Relaxed structures from a DFT study of the asymmetric 81° grain boundary (5 -2 2)/(-9 5 -6) in L10 TiAl

They can include metastable forms and reference structures, such as a clean host or a free molecule. Learned potentials proposed many of the starting structures, and made any amorphous part.

A form of the boundary (125 Al and 125 Ti atoms), relaxed in r2SCAN:
250
Lattice="9.8293 0 -0.0072 -3.254 12.9148 -0.0066 -4.7069 -0.2705 32.1411" pbc="T T T"
Ti 2.453 0 0.011
Ti 4.099 12.892 -0.015
Al 3.247 2.714 0.307
Al 8.162 2.719 0.301
Ti -0.829 5.422 0.536
Ti 4.083 5.418 0.528
Al 0.028 8.108 0.72
Al 4.943 8.114 0.719
Ti 0.864 10.809 0.964
Ti 5.785 10.821 0.965
Al -0.018 0.633 1.282
Al 4.894 0.638 1.272
Ti 0.78 3.344 1.57
Ti 5.686 3.349 1.579
Al 1.635 6.02 1.788
Al 6.552 6.016 1.785
Ti -2.431 8.701 1.962
Ti 2.486 8.717 1.965
Al -1.625 11.463 2.216
Al 3.306 11.454 2.218
Ti 2.409 1.276 2.602
Ti 7.327 1.267 2.558
Al 3.242 3.95 2.878
Al 8.154 3.95 2.865
Ti -0.821 6.634 3.038
Ti 4.102 6.631 3.019
Al 0.027 9.319 3.215
Al 4.948 9.332 3.212
Ti 0.812 12.056 3.459
Ti 5.727 12.086 3.501
Al 4.858 1.901 3.838
Al -0.064 1.896 3.877
Ti 0.792 4.569 4.124
Ti 5.693 4.577 4.148
Al 1.633 7.235 4.271
Al 6.563 7.248 4.287
Ti -2.404 9.97 4.384
Ti 2.493 9.958 4.419
Al -1.706 12.721 4.775
Al 3.259 12.735 4.78
Ti 7.275 2.517 5.2
Ti 2.339 2.516 5.311
Al -1.645 5.174 5.46
Al 3.296 5.157 5.467
Ti 4.05 7.76 5.536
Ti -0.825 7.861 5.536
Al 4.956 10.543 5.643
Al -0.008 10.556 5.675
Ti 4.013 0.349 5.903
Ti -0.992 0.482 6.132
Al -0.082 3.123 6.478
Al 4.98 3.145 6.57
Ti 0.9 5.8 6.643
Ti 5.826 5.871 6.682
Al 1.702 8.453 6.697
Al 6.604 8.537 6.651
Ti 2.489 11.139 6.771
Ti -2.495 11.153 6.831
Al 1.207 0.923 7.648
Ti 4.214 9.036 7.948
Ti 6.293 0.92 7.983
Ti 7.471 3.697 8.019
Al -1.542 6.465 8.018
Al 4.835 11.696 8.049
Al 3.569 1.644 8.1
Al 2.3 3.849 8.062
Ti 3.35 6.434 8.105
Ti -0.65 9.175 8.055
Al 0.051 11.835 8.083
Ti -3.142 8.449 9.336
Al -2.308 11.087 9.349
Ti 2.526 11.073 9.251
Ti 0.847 5.716 9.418
Al 5.781 5.823 9.439
Al 1.751 8.433 9.358
Al -0.008 3.075 9.519
Ti 5.014 3.201 9.578
Ti -0.648 0.405 9.812
Al 4.293 0.313 10.167
Al 5.053 10.464 10.372
Al -0.737 7.795 10.513
Ti 4.139 7.884 10.533
Ti 0.123 10.45 10.503
Ti -1.648 5.136 10.627
Ti 2.414 2.436 10.678
Al 7.4 2.385 10.693
Al 3.319 5.135 10.668
Ti 3.447 12.639 11.246
Al -1.507 12.633 11.302
Ti -2.329 9.84 11.68
Al 2.59 9.875 11.669
Al -3.209 7.161 11.777
Ti 1.692 7.164 11.81
Al 0.839 4.461 11.903
Ti 5.783 4.471 11.958
Ti 0.031 1.786 12.139
Al 4.965 1.811 12.212
Al -3.952 11.983 12.519
Ti 0.98 11.963 12.628
Al 0.128 9.222 12.914
Ti 5.047 9.228 12.879
Ti -0.758 6.53 13.022
Al 4.166 6.53 13.017
Al -1.595 3.841 13.173
Ti 3.287 3.851 13.176
Al 2.517 1.157 13.469
Ti 7.43 1.155 13.478
Al 3.436 11.342 13.846
Ti -1.492 11.322 13.86
Al -2.323 8.592 14.14
Ti 2.597 8.611 14.122
Ti -3.204 5.911 14.273
Al 1.713 5.903 14.274
Ti 0.843 3.223 14.471
Al 5.769 3.22 14.485
Al 0.076 0.504 14.756
Ti 4.988 0.51 14.802
Ti -3.939 10.677 15.103
Al 0.973 10.682 15.144
Ti 0.137 7.96 15.364
Al 5.049 7.969 15.366
Al -0.75 5.279 15.523
Ti 4.169 5.284 15.519
Ti -1.606 2.577 15.742
Al 3.318 2.588 15.736
Ti -0.705 12.768 16.062
Al 4.21 12.768 16.055
Al -1.473 10.034 16.401
Ti 3.451 10.044 16.396
Ti -2.324 7.337 16.618
Al 2.595 7.343 16.615
Al -3.204 4.653 16.772
Ti 1.708 4.662 16.773
Al 0.872 1.94 16.994
Ti 5.784 1.944 17.034
Ti -3.143 12.112 17.336
Al 1.769 12.118 17.381
Al -3.924 9.401 17.652
Ti 1.002 9.399 17.667
Al 0.132 6.718 17.863
Ti 5.048 6.711 17.864
Ti -0.752 4.011 18.015
Al 4.168 4.03 17.998
Al -1.591 1.28 18.292
Ti 3.337 1.3 18.277
Ti -5.585 11.466 18.66
Al -0.672 11.465 18.669
Ti -1.442 8.771 18.962
Al 3.44 8.781 18.965
Al -2.321 6.092 19.121
Ti 2.603 6.092 19.116
Al 1.717 3.4 19.224
Ti -3.202 3.394 19.258
Ti 0.865 0.659 19.51
Al 5.797 0.638 19.618
Al -3.12 10.811 19.925
Ti 1.814 10.836 19.999
Ti -3.938 8.151 20.18
Al 1.006 8.161 20.234
Ti 0.153 5.458 20.327
Al 5.054 5.461 20.36
Al -0.745 2.747 20.468
Ti 4.174 2.781 20.458
Al 3.352 -0.011 20.836
Ti -1.602 -0.018 20.891
Al -5.555 10.237 21.444
Al -1.474 7.486 21.47
Ti 3.493 7.486 21.51
Ti -0.569 10.186 21.46
Ti 1.722 2.172 21.634
Ti -2.294 4.738 21.605
Al 2.582 4.827 21.624
Al -3.208 2.158 21.766
Al -2.448 12.308 21.971
Ti 2.493 12.216 22.326
Ti -3.169 9.421 22.56
Al 1.853 9.547 22.618
Al -3.936 6.799 22.698
Ti 0.998 6.906 22.72
Al 4.153 1.535 22.789
Al 0.094 4.189 22.78
Ti 4.987 4.173 22.801
Ti -0.682 1.549 22.886
Ti -1.505 6.188 24.033
Al -1.724 10.977 24.037
Al 1.794 0.787 24.054
Al -2.99 0.925 24.088
Ti 2.495 3.447 24.082
Al 3.387 6.157 24.119
Al -0.455 8.773 24.075
Ti -5.626 8.925 24.118
Ti -2.369 3.586 24.189
Ti -4.448 11.702 24.155
Al 0.638 11.698 24.49
Ti 4.34 1.469 25.307
Ti -0.644 1.482 25.366
Al 0.143 4.168 25.44
Al -4.759 4.085 25.486
Ti -3.981 6.751 25.455
Ti 0.945 6.822 25.495
Al -3.135 9.477 25.568
Al 1.927 9.499 25.659
Ti 2.837 12.14 26.006
Ti -2.168 12.273 26.234
Al -3.112 2.079 26.494
Al 1.853 2.065 26.462
Ti 2.67 4.761 26.602
Ti -2.206 4.862 26.601
Al 3.49 7.448 26.677
Al -1.452 7.465 26.671
Ti -0.494 10.105 26.827
Ti -5.43 10.105 26.937
Al -1.414 -0.113 27.358
Al 3.551 -0.1 27.362
Ti -0.648 2.664 27.719
Ti 4.249 2.652 27.754
Al -4.718 5.374 27.851
Al 0.212 5.387 27.867
Ti -3.848 8.045 27.99
Ti 1.053 8.052 28.014
Al -3.013 10.72 28.3
Al 1.909 10.726 28.26
Ti -3.882 0.536 28.637
Ti 1.033 0.566 28.679
Al -3.103 3.29 28.925
Al 1.817 3.303 28.922
Ti -2.257 5.991 29.118
Ti 2.666 5.988 29.1
Al -6.309 8.672 29.273
Al -1.397 8.672 29.259
Ti -0.564 11.345 29.536
Ti -5.482 11.354 29.579
Al -1.461 1.167 29.919
Al 3.47 1.158 29.921
Ti -0.641 3.905 30.173
Ti 4.276 3.921 30.176
Al 0.21 6.602 30.35
Al -4.707 6.606 30.353
Ti -3.841 9.273 30.558
Ti 1.065 9.278 30.568
Al -3.05 11.984 30.865
Al 1.863 11.988 30.856
Ti -3.941 1.801 31.172
Ti 0.981 1.813 31.174
Al -3.098 4.508 31.419
Al 1.817 4.514 31.417
Ti -2.239 7.204 31.609
Ti 2.674 7.2 31.602
Al -6.317 9.903 31.837
Al -1.402 9.908 31.831

A form of the boundary (125 Al and 125 Ti atoms), relaxed in r2SCAN:
250
Lattice="9.8293 0 -0.0057 -3.254 12.9148 0.0069 -4.8042 -0.1544 32.1496" pbc="T T T"
Ti -0.805 12.908 0.022
Al 3.241 2.714 0.323
Al 8.158 2.727 0.294
Ti -0.834 5.422 0.539
Ti 4.086 5.427 0.533
Al 0.031 8.099 0.727
Al 4.949 8.113 0.709
Ti 0.863 10.804 0.968
Ti 5.79 10.819 0.956
Al -0.02 0.634 1.276
Al 4.896 0.641 1.272
Ti 0.761 3.338 1.593
Ti 5.689 3.362 1.573
Al 1.625 6.013 1.797
Al 6.548 6.022 1.79
Ti -2.423 8.705 1.957
Ti 2.493 8.711 1.954
Al -1.623 11.457 2.226
Al 3.31 11.466 2.191
Ti 7.343 1.292 2.542
Ti 2.399 1.266 2.621
Al 3.232 3.943 2.886
Al 8.149 3.955 2.878
Ti 4.089 6.622 3.031
Ti -0.833 6.619 3.061
Al 0.026 9.319 3.212
Al 4.946 9.334 3.189
Ti 0.805 12.069 3.466
Ti 5.744 12.089 3.478
Al 4.861 1.906 3.823
Al -0.068 1.902 3.893
Ti 5.705 4.592 4.147
Ti 0.79 4.568 4.157
Al 6.548 7.237 4.295
Al 1.626 7.253 4.272
Ti -2.417 9.95 4.39
Ti 2.494 9.985 4.379
Al 3.278 12.709 4.68
Al -1.698 12.738 4.855
Ti 7.255 2.521 5.213
Ti 2.358 2.478 5.318
Al 3.267 5.175 5.448
Al -1.687 5.169 5.488
Ti 4.049 7.844 5.484
Ti -0.843 7.866 5.534
Al 4.948 10.545 5.618
Al 0.003 10.565 5.668
Ti 4.084 0.357 5.913
Ti -0.989 0.458 6.089
Al -0.065 3.098 6.505
Al 4.915 3.191 6.596
Ti 0.797 5.899 6.648
Ti 5.723 5.841 6.726
Al 1.675 8.532 6.662
Al 6.582 8.497 6.658
Ti 2.519 11.159 6.733
Ti -2.483 11.095 6.809
Ti 1.038 0.863 7.914
Ti 2.353 3.946 7.898
Ti 4.234 9.063 7.945
Al 6.37 0.952 7.95
Ti 7.503 3.74 8.041
Al -1.617 6.526 8.033
Al 3.235 6.549 8.006
Ti -0.643 9.156 8.043
Al -0.015 11.843 8.043
Al 3.491 1.653 8.112
Al 4.9 11.698 8.053
Ti 2.496 11.151 9.223
Ti -3.157 8.585 9.334
Al -2.362 11.212 9.338
Ti 0.843 5.811 9.395
Al 5.753 5.879 9.438
Al 1.723 8.522 9.363
Al 0.026 3.122 9.505
Ti 5.084 3.168 9.563
Ti -0.862 0.472 9.941
Al 4.195 0.336 10.183
Al 4.973 10.524 10.396
Al 3.268 5.16 10.549
Al -0.78 7.863 10.526
Ti 4.088 7.911 10.51
Ti 0.072 10.523 10.494
Ti 2.463 2.528 10.635
Ti -1.656 5.193 10.64
Al 7.404 2.539 10.874
Al -1.575 12.732 11.279
Ti 3.372 12.707 11.314
Ti -2.382 9.939 11.683
Al 2.539 9.938 11.657
Al -3.244 7.246 11.773
Ti 1.645 7.228 11.815
Al 0.811 4.531 11.894
Ti 5.697 4.595 11.922
Ti 0.002 1.886 12.181
Al 4.928 1.886 12.215
Al -4.01 12.056 12.545
Ti 0.914 12.027 12.624
Al 0.075 9.292 12.908
Ti 4.987 9.301 12.881
Ti -0.807 6.604 13.034
Al 4.116 6.61 13.016
Al -1.651 3.927 13.193
Ti 3.233 3.93 13.172
Al 2.477 1.24 13.464
Ti 7.406 1.212 13.519
Ti -1.541 11.399 13.867
Al 3.377 11.404 13.856
Al -2.378 8.671 14.143
Ti 2.543 8.676 14.131
Ti -3.259 5.996 14.272
Al 1.663 5.978 14.278
Ti 0.801 3.305 14.485
Al 5.728 3.296 14.476
Al 0.039 0.582 14.776
Ti 4.939 0.581 14.792
Ti -3.992 10.767 15.11
Al 0.919 10.755 15.142
Ti 0.083 8.039 15.369
Al 5.002 8.045 15.372
Al -0.798 5.357 15.532
Ti 4.12 5.362 15.518
Al 3.281 2.661 15.737
Ti -1.644 2.655 15.756
Ti 2.503 -0.071 16.073
Al 7.418 -0.071 16.068
Al -1.529 10.112 16.41
Ti 3.396 10.118 16.391
Ti -2.367 7.411 16.629
Al 2.551 7.415 16.615
Al -3.25 4.728 16.775
Ti 1.669 4.734 16.778
Al 0.833 2.018 17.005
Ti 5.745 2.006 17.036
Ti -3.186 12.192 17.355
Al 1.713 12.191 17.371
Al -3.975 9.476 17.67
Ti 0.952 9.468 17.662
Al 0.089 6.795 17.869
Ti 5.011 6.777 17.875
Ti -0.791 4.097 18.016
Al 4.131 4.102 18.004
Al -1.625 1.369 18.291
Ti 3.293 1.374 18.28
Ti -5.653 11.561 18.628
Al -0.725 11.533 18.683
Ti -1.481 8.843 18.975
Al 3.403 8.846 18.954
Al -2.363 6.163 19.131
Ti 2.56 6.169 19.113
Al 1.677 3.481 19.239
Ti -3.234 3.472 19.266
Ti 0.838 0.746 19.523
Al 5.762 0.716 19.602
Al -3.176 10.887 19.932
Ti 1.751 10.887 19.966
Ti -3.944 8.178 20.225
Ti 0.107 5.545 20.331
Al 0.941 8.242 20.253
Al 4.996 5.527 20.374
Al -0.786 2.835 20.49
Ti 4.135 2.834 20.464
Ti -1.62 0.066 20.833
Al 3.327 0.041 20.868
Al -5.652 10.234 21.273
Ti 3.408 7.58 21.507
Ti -0.711 10.245 21.511
Ti -2.336 4.862 21.637
Al 2.533 4.909 21.621
Al -1.516 7.613 21.598
Ti 1.68 2.25 21.652
Al -3.22 2.249 21.751
Al -2.443 12.437 21.964
Ti 2.614 12.301 22.206
Ti -3.331 9.605 22.584
Al 1.726 9.651 22.642
Al -4.001 6.893 22.709
Al 4.114 1.561 22.809
Ti 4.91 4.188 22.813
Al 0.03 4.251 22.784
Ti 0.909 6.962 22.751
Ti -0.744 1.622 22.924
Al -1.739 11.12 24.035
Al 1.767 0.93 24.104
Al -3.148 1.075 24.094
Ti 2.396 3.617 24.104
Al -1.483 6.224 24.14
Al 3.369 6.247 24.114
Ti -5.751 9.033 24.106
Ti -2.481 3.709 24.202
Ti -0.6 8.826 24.249
Al -4.617 11.821 24.197
Ti 0.714 11.909 24.233
Ti 4.235 1.677 25.338
Ti -0.767 1.614 25.414
Ti -3.97 6.932 25.421
Al 0.077 4.24 25.485
Al -4.83 4.276 25.489
Ti 0.955 6.874 25.499
Al -3.163 9.582 25.551
Al 1.818 9.675 25.642
Ti 2.742 12.315 26.058
Ti -2.332 12.416 26.234
Al -3.196 2.228 26.529
Al 1.749 2.208 26.478
Ti 2.595 4.907 26.613
Ti -2.296 4.929 26.663
Al -1.514 7.598 26.699
Al 3.439 7.604 26.659
Ti -0.606 10.295 26.829
Ti -5.503 10.252 26.934
Al 3.45 0.034 27.292
Al -1.526 0.064 27.467
Ti -0.741 2.788 27.768
Ti 4.169 2.823 27.757
Al -4.796 5.535 27.852
Al 0.126 5.52 27.875
Ti -3.953 8.181 28
Ti 0.962 8.205 27.99
Al -3.109 10.867 28.324
Al 1.821 10.871 28.254
Ti -3.992 0.683 28.669
Ti 0.947 0.704 28.68
Al 1.726 3.454 28.935
Al -3.193 3.439 28.957
Ti -2.337 6.151 29.116
Ti 2.586 6.154 29.086
Al -6.396 8.818 29.269
Al -1.48 8.83 29.26
Ti -0.647 11.507 29.526
Ti -5.591 11.481 29.605
Al 3.375 1.316 29.921
Al -1.558 1.307 29.956
Ti -0.74 4.062 30.193
Ti 4.176 4.067 30.19
Al -4.795 6.751 30.357
Al 0.127 6.759 30.35
Ti -3.936 9.411 30.573
Ti 0.992 9.435 30.554
Al -3.144 12.132 30.875
Al 1.772 12.139 30.871
Ti -4.037 1.954 31.19
Ti 0.889 1.969 31.179
Al -3.196 4.66 31.438
Al 1.722 4.674 31.42
Ti -2.333 7.346 31.614
Ti 2.587 7.351 31.608
Al -1.489 10.058 31.824
Al -6.406 10.045 31.853
Ti 2.557 -0.135 32.125

A form of the boundary (125 Al and 125 Ti atoms), relaxed in r2SCAN:
250
Lattice="9.8293 0 -0.0032 -3.254 12.9148 0.0104 -4.814 -0.2182 32.1572" pbc="T T T"
Ti -0.802 12.912 0.025
Al 3.238 2.72 0.314
Al 8.155 2.727 0.299
Ti -0.835 5.422 0.541
Ti 4.083 5.426 0.532
Al 0.035 8.1 0.727
Al 4.951 8.108 0.713
Ti 0.868 10.803 0.962
Ti 5.79 10.811 0.955
Al -0.021 0.632 1.274
Al 4.894 0.641 1.27
Ti 0.762 3.343 1.591
Ti 5.684 3.36 1.574
Al 1.628 6.014 1.8
Al 6.551 6.02 1.792
Ti -2.417 8.703 1.957
Ti 2.496 8.705 1.963
Al -1.617 11.457 2.216
Al 3.307 11.459 2.197
Ti 7.332 1.283 2.546
Ti 2.401 1.269 2.6
Al 3.227 3.942 2.884
Al 8.145 3.955 2.879
Ti 4.094 6.614 3.038
Ti -0.819 6.622 3.066
Al 0.043 9.322 3.215
Al 4.952 9.324 3.198
Ti 0.811 12.072 3.459
Ti 5.73 12.07 3.476
Al 4.851 1.909 3.828
Al -0.074 1.896 3.869
Ti 0.789 4.56 4.168
Ti 5.696 4.588 4.154
Al 6.558 7.239 4.294
Al 1.637 7.256 4.282
Ti -2.393 9.949 4.383
Ti 2.517 10.001 4.397
Al 3.268 12.738 4.719
Al -1.689 12.724 4.817
Ti 7.243 2.528 5.214
Ti 2.33 2.476 5.297
Al -1.691 5.179 5.487
Al 3.264 5.158 5.463
Ti 4.054 7.828 5.492
Ti -0.827 7.877 5.544
Al 4.973 10.515 5.632
Al 0.038 10.564 5.682
Ti 4.073 0.365 5.923
Ti -0.963 0.398 6.02
Al -0.096 3.073 6.527
Al 4.922 3.142 6.606
Ti 0.803 5.913 6.652
Ti 5.715 5.859 6.722
Al 6.597 8.494 6.66
Al 1.706 8.562 6.683
Ti -2.444 11.082 6.79
Ti 2.584 11.212 6.774
Ti 2.282 3.921 7.906
Ti 0.939 0.792 7.961
Ti 6.339 0.976 8.007
Ti 7.426 3.818 8.025
Al -1.614 6.526 8.039
Al 3.23 6.529 8.01
Ti 4.258 9.059 7.963
Al 3.444 1.641 8.117
Ti -0.618 9.14 8.052
Al -0.005 11.849 8.065
Al 4.956 11.759 8.093
Ti 2.484 11.074 9.217
Ti -3.145 8.58 9.34
Al -2.373 11.177 9.335
Ti 0.828 5.8 9.406
Al 5.761 5.876 9.433
Al 1.725 8.472 9.384
Al -0.013 3.126 9.502
Ti 5.042 3.182 9.547
Al -0.852 0.448 10.02
Al 4.301 0.343 10.145
Al 4.974 10.444 10.408
Al -0.781 7.832 10.53
Ti 4.083 7.855 10.524
Ti 0.063 10.509 10.502
Ti -1.661 5.133 10.644
Al 3.249 5.147 10.558
Ti 2.467 2.526 10.683
Al 7.353 2.469 10.766
Al -1.517 12.699 11.28
Ti 3.425 12.657 11.277
Ti -2.352 9.866 11.698
Al 2.546 9.894 11.664
Al -3.245 7.215 11.773
Ti 1.641 7.193 11.832
Al 0.8 4.493 11.9
Ti 5.686 4.573 11.918
Ti -0.006 1.828 12.166
Al 4.943 1.858 12.214
Al -3.993 12.006 12.556
Ti 0.954 12.015 12.617
Al 0.089 9.269 12.919
Ti 5 9.281 12.886
Ti -0.813 6.578 13.031
Al 4.114 6.587 13.031
Al -1.658 3.883 13.182
Ti 3.236 3.908 13.181
Al 2.482 1.218 13.462
Ti 7.397 1.182 13.522
Ti -1.541 11.391 13.84
Al 3.387 11.378 13.862
Ti 2.55 8.657 14.141
Al -2.369 8.644 14.153
Al 1.659 5.948 14.286
Ti -3.26 5.963 14.273
Ti 0.795 3.268 14.479
Al 5.722 3.271 14.475
Al 0.036 0.555 14.776
Ti 4.936 0.558 14.8
Ti -3.982 10.732 15.129
Al 0.924 10.732 15.148
Ti 0.095 8.006 15.381
Al 5.004 8.014 15.376
Al -0.802 5.326 15.527
Ti 4.119 5.331 15.529
Al 3.269 2.632 15.748
Ti -1.653 2.636 15.754
Ti 2.502 -0.098 16.078
Al 7.417 -0.098 16.075
Al -1.518 10.087 16.408
Ti 3.404 10.084 16.402
Ti -2.368 7.388 16.627
Al 2.553 7.393 16.629
Al -3.253 4.706 16.78
Ti 1.656 4.714 16.775
Al 0.827 1.988 17.007
Ti 5.733 1.988 17.027
Ti -3.185 12.162 17.355
Al 1.715 12.165 17.38
Al -3.971 9.449 17.681
Ti 0.956 9.451 17.677
Al 0.092 6.771 17.869
Ti 5.011 6.757 17.883
Ti -0.799 4.062 18.015
Al 4.12 4.076 18.003
Al -1.636 1.342 18.293
Ti 3.292 1.329 18.316
Ti -5.646 11.538 18.634
Al -0.731 11.502 18.694
Ti -1.485 8.812 18.975
Al 3.409 8.837 18.974
Al -2.363 6.133 19.124
Ti 2.564 6.141 19.124
Al 1.662 3.451 19.237
Ti -3.249 3.439 19.27
Ti 0.797 0.705 19.539
Al 5.744 0.714 19.599
Al -3.192 10.862 19.941
Ti 1.757 10.891 19.99
Ti -3.935 8.146 20.238
Ti 0.11 5.526 20.324
Al 0.951 8.227 20.256
Al 4.996 5.504 20.383
Al -0.795 2.825 20.492
Ti 4.103 2.853 20.458
Al 3.268 0.02 20.876
Ti -1.674 0.063 20.879
Al -5.602 10.251 21.39
Ti 3.412 7.587 21.512
Ti -0.716 10.194 21.472
Ti -2.332 4.865 21.631
Al 2.532 4.888 21.625
Al -1.498 7.573 21.598
Ti 1.688 2.21 21.654
Al -3.223 2.276 21.748
Al -2.55 12.377 22.011
Al 2.603 12.272 22.136
Ti -3.291 9.538 22.609
Al -4.01 6.844 22.723
Ti 0.923 6.92 22.75
Al 1.764 9.594 22.654
Al 4.124 1.543 22.821
Ti 4.896 4.14 22.815
Al 0.026 4.248 22.772
Ti -0.733 1.646 22.939
Al -1.693 11.079 24.038
Al 1.756 0.871 24.091
Al -3.205 0.961 24.062
Ti 2.369 3.58 24.104
Al -1.48 6.191 24.146
Al 3.365 6.194 24.117
Ti -5.675 8.902 24.131
Ti -4.588 11.744 24.149
Ti -2.507 3.661 24.193
Ti -0.531 8.798 24.25
Ti 0.812 11.927 24.195
Ti -0.833 1.508 25.382
Ti 4.195 1.638 25.366
Ti -3.964 6.861 25.434
Al -4.846 4.226 25.496
Al 0.045 4.157 25.473
Ti 0.948 6.807 25.504
Al -3.171 9.578 25.55
Al 1.847 9.647 25.629
Ti 2.714 12.322 26.136
Ti -2.322 12.355 26.233
Al -3.222 2.204 26.524
Al 1.713 2.156 26.474
Ti 2.578 4.842 26.612
Ti -2.303 4.891 26.663
Al 3.442 7.54 26.669
Al -1.513 7.562 26.692
Ti -5.492 10.192 26.942
Ti -0.579 10.244 26.859
Al 3.44 -0.005 27.339
Al -1.517 -0.019 27.436
Ti -0.766 2.719 27.758
Ti 4.144 2.771 27.772
Al -4.807 5.481 27.861
Al 0.114 5.464 27.874
Ti -3.945 8.132 28.002
Ti 0.961 8.16 27.987
Al -3.1 10.811 28.328
Al 1.825 10.824 28.287
Ti -3.979 0.649 28.68
Ti 0.94 0.648 28.697
Al 1.708 3.398 28.941
Al -3.201 3.396 28.958
Ti -2.343 6.106 29.117
Ti 2.57 6.098 29.089
Al -6.394 8.765 29.277
Al -1.476 8.777 29.272
Ti -5.581 11.437 29.61
Ti -0.65 11.451 29.555
Al 3.368 1.263 29.94
Al -1.556 1.26 29.959
Ti -0.745 4.015 30.193
Ti 4.168 4.016 30.198
Al -4.8 6.699 30.364
Al 0.123 6.706 30.355
Ti -3.933 9.359 30.582
Ti 0.989 9.377 30.564
Al -3.143 12.078 30.886
Al 1.772 12.088 30.882
Ti -4.039 1.909 31.2
Ti 0.883 1.917 31.194
Al -3.2 4.612 31.443
Al 1.716 4.62 31.429
Ti -2.333 7.293 31.623
Ti 2.586 7.297 31.615
Al -1.487 10 31.842
Al -6.404 9.993 31.857
Ti 2.553 -0.192 32.131
